Ti6SiC2N2 (C2/m)

Ti6SiC2N2 was modelled from Ti6C3N2 (C2/m; itself a constructed crystal) by replacing 33.3% of the C by Si in an ordered pattern.

Method
VASP relaxed the cell in r2SCAN, with PBE PAW potentials (C, N, Si, Ti_sv), a 520 eV cutoff, Gaussian smearing of 0.1 eV. A copy was also relaxed with PBEsol (VASP) and the machine-learned potential PET-MAD-S 1.6.

Computing times, on virtual CPUs of a shared AMD EPYC server
Method | k-points | One run
r2SCAN (VASP) | 7×7×6 | not given
r2SCAN (GPAW) | 7×7×6 | 16 min on 8 CPUs
PBEsol (VASP) | 7×7×6 | not given
MS0 (VASP) | 7×7×6 | not given
PET-MAD-S 1.6 | n/a | under 1 s on 1 CPU
One run is the wall time to compute the 11-atom cell from scratch, at fixed geometry with those k-points, plus any analysis of its bands, orbitals and charges, which differs between methods.

The formation energy's elemental references include diamond-cubic C. The density of states is a broadened average over interpolated bands, and can be 20% or more from the value at the Fermi level itself.

Structure
Monoclinic, C2/m (No. 12), with a = 5.364 Å, b = 9.672 Å, c = 5.383 Å, β = 110.1°
Si 2a (0, 0, 0)
C 4g (0, 0.336, 0)
N 4h (0, 0.165, 1/2)
Ti 4i (0.736, 0, 0.263), 8j (0.245, 0.193, 0.253)

Properties
Property | Method and value
Formation energy (eV/atom) | r2SCAN gives −1.098, PBEsol gives −1.063, PET-MAD-S 1.6 gives −1.135
Volume per atom (Å³) | r2SCAN gives 11.92, PBEsol gives 11.61, PET-MAD-S 1.6 gives 11.78
Bulk modulus (GPa) | PET-MAD-S 1.6 gives 185
Density of states within 0.4 eV of E_F (states/eV per atom) | r2SCAN gives 0.36, PBEsol gives 0.38

It has no band gap in r2SCAN, and the states at the Fermi level are mainly Ti d.

Stability
At 0 K, PET-MAD-S 1.6 finds no imaginary vibration in a supercell of 22 atoms.